Relaxed structures: P4132 Nb3Al2C(110) on Fm-3m Cu(110)

1 cell of Nb3Al2C(110) on 8 of Cu(110), with [001] along [001]; the film is strained by +0.8% and +0.8% in the plane and −0.3% along its normal. The learned potential PET-MAD placed the film on the substrate, for up to three pairs of terminations. DFT then relaxed up to 6 Å on each side of the interface, with the rest of the substrate held and the rest of the film rigid, and the same atoms of each slab alone.

The interface (24 Al, 12 C, 80 Cu and 36 Nb atoms), relaxed in r2SCAN+rVV10:
152
Lattice="0 7.1388 0 -10.0957 0 0 0 0 40.32" pbc="T T F"
Cu -8.83 1.783 6.911
Cu -6.306 1.783 6.911
Cu -3.782 1.783 6.911
Cu -1.258 1.783 6.911
Cu -8.83 5.352 6.911
Cu -6.306 5.352 6.911
Cu -3.782 5.352 6.911
Cu -1.258 5.352 6.911
Cu -10.092 3.568 8.046
Cu -7.568 3.568 8.046
Cu -5.044 3.568 8.046
Cu -2.52 3.568 8.046
Cu -10.092 7.137 8.046
Cu -7.568 7.137 8.046
Cu -5.044 7.137 8.046
Cu -2.52 7.137 8.046
Cu -8.829 1.785 9.343
Cu -6.305 1.785 9.343
Cu -3.781 1.785 9.343
Cu -1.257 1.785 9.343
Cu -8.829 5.354 9.343
Cu -6.305 5.354 9.343
Cu -3.781 5.354 9.343
Cu -1.257 5.354 9.343
Cu -10.094 0 10.578
Cu -7.57 0 10.578
Cu -5.046 0 10.578
Cu -2.523 0 10.578
Cu -10.094 3.569 10.578
Cu -7.57 3.569 10.578
Cu -5.046 3.569 10.578
Cu -2.523 3.569 10.578
Cu -8.834 1.785 11.817
Cu -6.31 1.785 11.817
Cu -3.786 1.785 11.817
Cu -1.262 1.785 11.817
Cu -8.834 5.354 11.817
Cu -6.31 5.354 11.817
Cu -3.786 5.354 11.817
Cu -1.262 5.354 11.817
Cu -10.094 3.564 13.014
Cu -7.567 3.567 13.081
Cu -5.057 3.581 13.057
Cu -2.521 3.576 13.125
Cu -7.558 7.133 13.112
Cu -5.04 7.135 13.083
Cu -2.534 7.133 13.051
Cu -0.004 7.137 13.081
Cu -8.828 5.382 14.329
Cu -8.78 1.746 14.353
Cu -6.308 1.773 14.373
Cu -3.8 1.828 14.366
Cu -1.295 1.763 14.355
Cu -3.79 5.329 14.374
Cu -6.331 5.374 14.404
Cu -1.271 5.354 14.398
Cu -10.093 3.51 15.374
Cu -2.599 0 15.479
Cu -5.041 3.605 15.539
Cu -10.05 0.044 15.581
Cu -7.571 3.62 15.582
Cu -5.112 7.108 15.588
Cu -2.502 3.565 15.827
Cu -7.585 7.103 15.836
Cu -6.345 1.887 16.82
Cu -9.024 5.258 16.765
Cu -3.736 1.549 16.866
Cu -8.85 2.006 16.895
Cu -3.825 5.426 16.929
Cu -1.303 1.497 16.964
Cu -1.399 5.808 16.973
Cu -6.389 5.196 17.119
Cu -0.574 3.704 17.56
Cu -4.761 3.309 17.877
Cu -5.265 0.035 18.059
Cu -9.783 0.165 18.181
Cu -2.853 7.075 18.613
Cu -7.425 1.09 18.786
Cu -2.39 2.764 18.784
Cu -8.2 5.514 18.937
Al -6.621 3.67 19.314
Al -3.861 4.734 19.413
Nb -9.495 2.797 19.561
Nb -0.894 5.318 19.59
Nb -4.379 1.726 20.264
Al -1.415 0.992 20.357
Nb -6.12 6.464 20.406
Al -8.995 0.094 20.544
C -0.157 4.057 21.121
Al -7.167 1.91 21.173
Al -3.187 6.353 21.19
Nb -2.303 3.512 21.524
Nb -8.132 4.65 21.558
Nb -5.213 4.077 21.911
C -3.971 2.276 22.331
Nb -9.815 2.304 22.39
Nb -0.607 5.842 22.408
C -6.444 5.868 22.413
Nb -5.204 0.53 22.85
Nb -2.283 1.088 23.21
Nb -8.134 7.074 23.241
C -0.168 0.508 23.623
Al -3.232 5.467 23.647
Al -7.186 2.689 23.655
Al -1.426 3.687 24.333
Al -8.999 4.462 24.343
Nb -4.337 2.88 24.458
Nb -6.068 5.279 24.479
Nb -9.401 1.716 25.276
Nb -1.013 6.436 25.277
Al -3.943 0.117 25.421
Al -6.467 0.891 25.423
Al -2.135 1.899 26.124
C -5.207 4.073 26.134
Al -8.28 6.252 26.122
Nb -7.319 3.491 26.53
Nb -3.096 4.658 26.534
Nb -0.161 4.076 26.933
C -8.994 2.29 27.373
Nb -4.758 2.29 27.373
Nb -5.655 5.856 27.375
C -1.418 5.862 27.376
Nb -0.159 0.509 27.816
Nb -7.327 1.085 28.214
Nb -3.091 7.063 28.22
C -5.21 0.504 28.611
Al -2.141 2.686 28.617
Al -8.272 5.463 28.616
Al -6.458 3.694 29.333
Al -3.954 4.454 29.335
Nb -9.433 2.88 29.457
Nb -0.981 5.267 29.459
Nb -4.356 1.713 30.258
Nb -6.054 6.436 30.26
Al -8.989 0.12 30.369
Al -1.423 0.89 30.371
Al -7.172 1.886 31.07
Al -3.241 6.263 31.073
C -0.16 4.074 31.239
Nb -2.268 3.486 31.497
Nb -8.149 4.659 31.493
Nb -5.207 4.07 31.985
Nb -9.792 2.212 32.321
Nb -0.626 5.934 32.32
C -3.894 2.299 32.433
C -6.526 5.842 32.435
Nb -5.205 0.5 32.72
Nb -2.293 1.031 33.027
Nb -8.122 7.12 33.026
C -0.158 0.5 33.45
Al -7.285 2.667 33.487
Al -3.136 5.486 33.491

The strained slab of P4132 Nb3Al2C(110) alone (24 Al, 12 C and 36 Nb atoms), relaxed in r2SCAN+rVV10:
72
Lattice="0 7.1388 0 -10.0957 0 0 0 0 28" pbc="T T F"
Al -6.472 3.774 6.954
Al -3.927 4.366 6.954
Nb -9.571 2.836 7.199
Nb -0.829 5.304 7.199
Nb -4.259 1.692 7.934
Nb -6.139 6.449 7.935
Al -8.988 0.068 7.966
Al -1.409 0.931 7.967
Al -7.15 1.89 8.602
Al -3.249 6.249 8.602
C -0.152 4.07 8.709
Nb -2.293 3.46 9.06
Nb -8.106 4.679 9.06
Nb -5.199 4.07 9.51
Nb -9.784 2.294 9.919
C -3.969 2.271 9.93
Nb -0.615 5.845 9.919
C -6.432 5.868 9.931
Nb -5.199 0.5 10.388
Nb -2.264 1.066 10.771
Nb -8.135 7.074 10.772
C -0.152 0.501 11.155
Al -7.18 2.673 11.16
Al -3.218 5.466 11.16
Al -1.416 3.679 11.871
Al -8.984 4.461 11.87
Nb -4.332 2.867 12.013
Nb -6.066 5.272 12.013
Nb -9.393 1.711 12.814
Nb -1.006 6.431 12.814
Al -3.935 0.112 12.958
Al -6.459 0.886 12.961
Al -2.128 1.893 13.662
C -5.199 4.068 13.671
Al -8.273 6.247 13.66
Nb -7.312 3.486 14.067
Nb -3.088 4.652 14.072
Nb -0.153 4.07 14.47
C -8.986 2.285 14.911
Nb -4.75 2.285 14.911
Nb -5.647 5.851 14.912
C -1.411 5.857 14.914
Nb -0.151 0.504 15.353
Nb -7.319 1.08 15.751
Nb -3.083 7.058 15.757
C -5.202 0.499 16.148
Al -2.134 2.681 16.154
Al -8.265 5.457 16.153
Al -6.451 3.689 16.87
Al -3.947 4.449 16.872
Nb -9.426 2.875 16.994
Nb -0.974 5.262 16.996
Nb -4.349 1.708 17.796
Nb -6.046 6.431 17.797
Al -8.981 0.114 17.907
Al -1.415 0.885 17.909
Al -7.165 1.881 18.607
Al -3.234 6.257 18.61
C -0.153 4.069 18.776
Nb -2.261 3.481 19.035
Nb -8.142 4.654 19.03
Nb -5.199 4.064 19.522
Nb -9.785 2.206 19.858
Nb -0.619 5.929 19.857
C -3.887 2.294 19.97
C -6.519 5.837 19.972
Nb -5.197 0.495 20.257
Nb -2.286 1.025 20.565
Nb -8.115 7.115 20.563
C -0.15 0.495 20.987
Al -7.278 2.662 21.025
Al -3.129 5.481 21.028

The interface (24 Al, 12 C, 80 Cu and 36 Nb atoms), relaxed in r2SCAN+rVV10:
152
Lattice="0 7.1388 0 -10.0957 0 0 0 0 40.32" pbc="T T F"
Cu -8.83 1.783 6.916
Cu -6.306 1.783 6.916
Cu -3.782 1.783 6.916
Cu -1.258 1.783 6.916
Cu -8.83 5.352 6.916
Cu -6.306 5.352 6.916
Cu -3.782 5.352 6.916
Cu -1.258 5.352 6.916
Cu -10.092 3.568 8.052
Cu -7.568 3.568 8.052
Cu -5.044 3.568 8.052
Cu -2.52 3.568 8.052
Cu -10.092 7.137 8.052
Cu -7.568 7.137 8.052
Cu -5.044 7.137 8.052
Cu -2.52 7.137 8.052
Cu -8.829 1.785 9.349
Cu -6.305 1.785 9.349
Cu -3.781 1.785 9.349
Cu -1.257 1.785 9.349
Cu -8.829 5.354 9.349
Cu -6.305 5.354 9.349
Cu -3.781 5.354 9.349
Cu -1.257 5.354 9.349
Cu -10.094 0 10.584
Cu -7.57 0 10.584
Cu -5.046 0 10.584
Cu -2.523 0 10.584
Cu -10.094 3.569 10.584
Cu -7.57 3.569 10.584
Cu -5.046 3.569 10.584
Cu -2.523 3.569 10.584
Cu -8.834 1.785 11.822
Cu -6.31 1.785 11.822
Cu -3.786 1.785 11.822
Cu -1.262 1.785 11.822
Cu -8.834 5.354 11.822
Cu -6.31 5.354 11.822
Cu -3.786 5.354 11.822
Cu -1.262 5.354 11.822
Cu -7.576 0.008 13.065
Cu -5.05 0.009 13.1
Cu -2.523 0 13.076
Cu -0.005 0.003 13.067
Cu -7.564 3.558 13.093
Cu -5.052 3.561 13.106
Cu -2.534 3.573 13.089
Cu -0.005 3.569 13.081
Cu -8.825 5.34 14.33
Cu -8.842 1.793 14.377
Cu -6.317 1.778 14.404
Cu -3.789 1.781 14.377
Cu -1.271 1.812 14.366
Cu -3.809 5.343 14.388
Cu -1.278 5.339 14.36
Cu -6.297 5.351 14.353
Cu -7.581 0.003 15.519
Cu -2.542 0.018 15.548
Cu -0.039 0.015 15.516
Cu -5.063 0.048 15.65
Cu -7.549 3.54 15.623
Cu -5.063 3.479 15.642
Cu -2.518 3.547 15.613
Cu -10.066 3.581 15.604
Cu -6.264 5.183 16.803
Cu -8.886 5.348 16.798
Cu -8.684 1.905 16.936
Cu -1.198 1.963 16.912
Cu -3.732 5.201 16.888
Cu -1.3 5.295 16.874
Cu -3.808 1.969 17.036
Cu -6.277 2.125 17.576
Cu -7.406 6.995 17.829
Cu -10.043 0.182 17.862
Cu -2.477 0.154 17.895
Cu -4.992 6.901 18.009
Cu -2.307 3.386 18.636
Cu -5.038 4 18.657
Cu -7.648 4.488 18.724
Cu -0.095 5.204 18.941
Al -9.565 2.855 19.151
C -6.344 0.818 19.306
Al -3.273 5.64 19.381
Nb -4.19 1.44 19.776
Nb -8.55 0.28 19.974
Nb -1.318 0.85 20.147
Nb -6.786 2.609 20.463
C -2.598 2.633 20.541
Nb -5.956 6.118 20.473
C -0.066 6.167 20.654
Nb -1.327 4.349 21.102
Nb -4.257 3.809 21.419
Nb -8.471 4.956 21.427
Al -9.428 2.245 21.78
C -6.37 4.374 21.753
Al -3.31 6.556 21.806
Al -5.112 1.2 22.5
Al -7.623 0.437 22.554
Nb -2.178 2.015 22.681
Nb -0.487 6.737 22.707
Nb -7.209 3.174 23.447
Nb -5.539 5.598 23.451
Al -0.058 3.983 23.617
Al -2.592 4.777 23.613
C -1.327 0.827 24.325
Al -4.399 2.991 24.303
Al -8.353 5.774 24.312
Nb -3.44 0.237 24.714
Nb -9.312 1.404 24.718
Nb -6.377 0.822 25.117
C -7.635 2.608 25.56
Nb -1.775 2.602 25.559
C -5.114 6.175 25.558
Nb -0.878 6.175 25.557
Nb -6.375 4.394 26
Nb -9.307 3.809 26.404
Nb -3.447 4.97 26.398
Al -4.399 2.216 26.806
C -1.329 4.39 26.797
Al -8.352 6.563 26.81
Al -2.588 0.432 27.511
Al -0.066 1.209 27.512
Nb -7.222 2.029 27.655
Nb -5.526 6.753 27.654
Nb -2.181 3.175 28.441
Nb -0.469 5.605 28.441
Al -5.108 3.996 28.588
Al -7.64 4.784 28.589
C -6.375 0.82 29.323
Al -9.439 2.988 29.3
Al -3.31 5.794 29.298
Nb -8.477 0.241 29.688
Nb -4.274 1.399 29.688
Nb -1.328 0.816 30.082
C -2.569 2.59 30.523
C -0.084 6.186 30.524
Nb -6.823 2.637 30.554
Nb -5.927 6.143 30.552
Nb -1.325 4.387 30.935
Nb -4.228 3.793 31.407
Nb -8.521 4.986 31.407
Al -9.478 2.186 31.826
C -6.374 4.389 31.802
Al -3.272 6.59 31.823
Nb -2.27 2.018 32.521
Nb -0.385 6.751 32.525
Al -7.625 0.385 32.553
Al -5.124 1.243 32.55
Nb -7.126 3.135 33.27
Nb -5.612 5.63 33.275
Al -0.056 4.056 33.496
Al -2.593 4.725 33.493

The strained slab of P4132 Nb3Al2C(110) alone (24 Al, 12 C and 36 Nb atoms), relaxed in r2SCAN+rVV10:
72
Lattice="0 7.1388 0 -10.0957 0 0 0 0 28" pbc="T T F"
Al -9.383 2.937 6.976
Al -3.383 5.861 6.976
C -6.383 0.829 7.074
Nb -8.522 0.312 7.463
Nb -4.244 1.347 7.462
Nb -1.335 0.831 7.736
C -2.638 2.643 7.998
C -0.033 6.155 7.999
Nb -6.833 2.578 8.11
Nb -5.933 6.22 8.109
Nb -1.335 4.399 8.472
Nb -4.274 3.804 8.946
Nb -8.491 4.994 8.947
C -6.383 4.399 9.267
Al -9.458 2.212 9.405
Al -3.307 6.586 9.404
Al -7.642 0.446 10.089
Al -5.124 1.214 10.088
Nb -2.203 2.031 10.19
Nb -0.467 6.767 10.191
Nb -7.217 3.192 10.998
Nb -5.549 5.607 10.996
Al -0.08 4.023 11.124
Al -2.589 4.775 11.123
C -1.335 0.829 11.828
Al -4.403 3.016 11.845
Al -8.362 5.783 11.847
Nb -3.447 0.246 12.245
Nb -9.319 1.413 12.25
Nb -6.384 0.831 12.649
C -7.641 2.617 13.092
Nb -1.782 2.611 13.091
C -5.121 6.184 13.089
Nb -0.885 6.184 13.089
Nb -6.382 4.403 13.531
Nb -9.314 3.818 13.936
Nb -3.454 4.979 13.93
Al -4.405 2.225 14.338
C -1.336 4.399 14.328
Al -8.359 6.572 14.341
Al -2.595 0.441 15.042
Al -0.073 1.218 15.043
Nb -7.229 2.038 15.186
Nb -5.532 6.762 15.185
Nb -2.188 3.184 15.973
Nb -0.476 5.614 15.972
Al -5.114 4.005 16.119
Al -7.646 4.793 16.121
Al -9.445 2.997 16.832
Al -3.317 5.803 16.83
C -6.382 0.829 16.855
Nb -8.484 0.249 17.219
Nb -4.281 1.408 17.22
Nb -1.335 0.825 17.613
Nb -6.83 2.646 18.086
C -2.576 2.599 18.055
Nb -5.934 6.152 18.083
C -0.09 6.195 18.055
Nb -1.332 4.396 18.467
Nb -4.234 3.802 18.938
Nb -8.528 4.995 18.938
C -6.381 4.398 19.333
Al -9.485 2.195 19.357
Al -3.279 6.599 19.355
Al -7.632 0.394 20.085
Al -5.131 1.252 20.082
Nb -2.277 2.027 20.052
Nb -0.392 6.76 20.056
Nb -7.132 3.144 20.802
Nb -5.619 5.639 20.806
Al -0.063 4.065 21.027
Al -2.6 4.734 21.024

The interface (24 Al, 12 C, 80 Cu and 36 Nb atoms), relaxed in r2SCAN+rVV10:
152
Lattice="0 7.1388 0 -10.0957 0 0 0 0 40.32" pbc="T T F"
Cu -8.83 1.783 6.915
Cu -6.306 1.783 6.915
Cu -3.782 1.783 6.915
Cu -1.258 1.783 6.915
Cu -8.83 5.352 6.915
Cu -6.306 5.352 6.915
Cu -3.782 5.352 6.915
Cu -1.258 5.352 6.915
Cu -10.092 3.568 8.05
Cu -7.568 3.568 8.05
Cu -5.044 3.568 8.05
Cu -2.52 3.568 8.05
Cu -10.092 7.137 8.05
Cu -7.568 7.137 8.05
Cu -5.044 7.137 8.05
Cu -2.52 7.137 8.05
Cu -8.829 1.785 9.348
Cu -6.305 1.785 9.348
Cu -3.781 1.785 9.348
Cu -1.257 1.785 9.348
Cu -8.829 5.354 9.348
Cu -6.305 5.354 9.348
Cu -3.781 5.354 9.348
Cu -1.257 5.354 9.348
Cu -10.094 0 10.583
Cu -7.57 0 10.583
Cu -5.046 0 10.583
Cu -2.523 0 10.583
Cu -10.094 3.569 10.583
Cu -7.57 3.569 10.583
Cu -5.046 3.569 10.583
Cu -2.523 3.569 10.583
Cu -8.834 1.785 11.821
Cu -6.31 1.785 11.821
Cu -3.786 1.785 11.821
Cu -1.262 1.785 11.821
Cu -8.834 5.354 11.821
Cu -6.31 5.354 11.821
Cu -3.786 5.354 11.821
Cu -1.262 5.354 11.821
Cu -5.044 7.135 13.041
Cu -2.516 0.004 13.093
Cu -0.004 0.002 13.088
Cu -7.591 3.568 13.081
Cu -5.047 3.575 13.084
Cu -2.508 3.574 13.101
Cu -0.004 3.565 13.118
Cu -7.582 7.13 13.082
Cu -6.314 1.799 14.312
Cu -3.77 1.803 14.336
Cu -6.322 5.339 14.327
Cu -8.84 1.782 14.363
Cu -1.27 1.808 14.44
Cu -8.848 5.337 14.402
Cu -3.776 5.334 14.366
Cu -1.258 5.345 14.381
Cu -5.053 7.136 15.445
Cu -0.019 0.008 15.57
Cu -7.566 3.577 15.59
Cu -5.027 3.571 15.609
Cu -7.593 7.134 15.577
Cu -2.522 7.117 15.589
Cu -10.082 3.549 15.679
Cu -2.511 3.579 15.66
Cu -3.723 1.839 16.849
Cu -6.301 1.875 16.784
Cu -6.287 5.284 16.841
Cu -8.83 1.918 16.911
Cu -3.823 5.221 16.987
Cu -1.204 5.166 16.954
Cu -8.781 5.265 16.983
Cu -1.259 1.899 17.146
Cu -5.04 0.069 17.736
Cu -2.444 6.935 17.936
Cu -9.976 7.135 17.878
Cu -7.462 0.135 17.958
Cu -7.509 3.589 18.239
Cu -5.099 3.361 18.353
Cu -2.642 3.531 18.421
Cu -10.053 3.655 18.619
Nb -3.791 1.106 19.64
Nb -5.862 5.713 19.595
Al -8.657 6.288 19.717
Al -1.08 0.256 19.853
Al -6.676 1.299 20.082
Al -2.962 5.474 20.13
C -9.858 3.327 20.563
Nb -1.839 2.826 20.871
Nb -7.78 3.859 20.864
Nb -4.798 3.379 21.11
Nb -9.384 1.478 21.559
C -6.082 5.126 21.608
Nb -0.257 5.18 21.584
C -3.573 1.594 21.66
Nb -4.827 6.914 22.032
Nb -7.762 6.307 22.43
Nb -1.893 0.38 22.468
Al -6.793 1.914 22.768
Al -2.857 4.778 22.794
C -9.875 6.909 22.873
Al -1.042 2.973 23.578
Al -8.601 3.714 23.57
Nb -3.965 2.159 23.694
Nb -5.699 4.541 23.676
Nb -9.021 0.988 24.487
Nb -0.641 5.706 24.492
Al -6.095 0.171 24.625
Al -3.575 6.527 24.634
Al -1.761 1.175 25.341
Al -7.906 5.528 25.339
C -4.833 3.35 25.351
Nb -6.946 2.767 25.747
Nb -2.722 3.934 25.751
Nb -9.883 3.352 26.15
C -8.62 1.566 26.59
Nb -4.384 1.567 26.59
Nb -5.281 5.133 26.592
C -1.044 5.138 26.593
Nb -9.88 6.924 27.033
Nb -6.953 0.361 27.431
Nb -2.717 6.339 27.437
Al -1.762 1.954 27.843
Al -7.904 4.746 27.839
C -4.834 6.92 27.83
Al -6.094 2.962 28.544
Al -3.571 3.739 28.544
Nb -9.033 2.129 28.686
Nb -0.631 4.571 28.689
Nb -3.958 0.974 29.49
Nb -5.705 5.727 29.489
Al -1.05 0.161 29.608
Al -8.613 6.537 29.603
C -9.88 3.348 30.296
Al -6.828 1.201 30.359
Al -2.84 5.501 30.362
Nb -1.891 2.744 30.681
Nb -7.775 3.952 30.68
Nb -4.834 3.345 31.053
C -3.6 1.598 31.566
C -6.065 5.097 31.563
Nb -9.395 1.73 31.704
Nb -0.275 4.97 31.702
Nb -4.833 6.915 32.006
Nb -1.891 0.379 32.285
Nb -7.772 6.326 32.277
C -9.88 6.919 32.352
Al -6.745 1.865 32.962
Al -2.917 4.825 32.961
Nb -3.892 2.265 33.498
Al -1.111 2.872 33.48
Al -8.549 3.833 33.476
Nb -5.769 4.426 33.492

The strained slab of P4132 Nb3Al2C(110) alone (24 Al, 12 C and 36 Nb atoms), relaxed in r2SCAN+rVV10:
72
Lattice="0 7.1388 0 -10.0957 0 0 0 0 26.88" pbc="T T F"
Al -1.128 0.213 6.532
Nb -3.927 0.864 6.547
Nb -5.74 5.813 6.547
Al -8.538 6.462 6.531
Al -6.736 1.265 7.071
Al -2.931 5.411 7.071
C -9.882 3.338 7.572
Nb -1.891 2.722 7.715
Nb -7.776 3.954 7.714
Nb -4.833 3.338 7.959
Nb -9.392 1.455 8.351
Nb -0.274 5.222 8.35
C -3.613 1.524 8.471
C -6.054 5.152 8.471
Nb -4.833 6.907 8.98
Nb -1.878 0.386 9.315
Nb -7.789 6.29 9.315
Al -6.821 1.922 9.664
Al -2.846 4.755 9.664
C -9.881 6.907 9.694
Al -1.046 2.962 10.409
Al -8.621 3.714 10.408
Nb -3.953 2.154 10.532
Nb -5.712 4.522 10.532
Nb -9.043 0.987 11.325
Nb -0.624 5.689 11.326
Al -6.099 0.161 11.501
Al -3.567 6.515 11.503
Al -1.761 1.162 12.186
C -4.833 3.337 12.196
Al -7.906 5.515 12.184
Nb -6.945 2.754 12.592
Nb -2.721 3.921 12.596
Nb -9.882 3.339 12.995
C -8.62 1.553 13.435
Nb -4.383 1.554 13.435
Nb -5.28 5.12 13.437
C -1.044 5.125 13.438
Nb -9.88 6.911 13.877
Nb -6.952 0.349 14.276
Nb -2.716 6.327 14.282
Al -1.761 1.942 14.688
Al -7.904 4.733 14.684
C -4.834 6.908 14.675
Al -6.093 2.949 15.388
Al -3.571 3.727 15.389
Nb -9.032 2.116 15.531
Nb -0.631 4.559 15.534
Nb -3.958 0.961 16.335
Nb -5.705 5.715 16.334
Al -8.613 6.524 16.448
Al -1.05 0.149 16.453
C -9.88 3.335 17.141
Al -6.828 1.189 17.204
Al -2.84 5.489 17.207
Nb -1.89 2.732 17.526
Nb -7.775 3.939 17.525
Nb -4.833 3.333 17.898
C -3.6 1.585 18.411
C -6.065 5.085 18.407
Nb -9.395 1.718 18.549
Nb -0.275 4.957 18.547
Nb -4.833 6.902 18.851
Nb -1.891 0.366 19.13
Nb -7.772 6.313 19.121
C -9.88 6.906 19.197
Al -6.745 1.852 19.807
Al -2.916 4.813 19.806
Nb -3.892 2.253 20.343
Al -1.111 2.859 20.325
Al -8.549 3.82 20.321
Nb -5.769 4.413 20.337
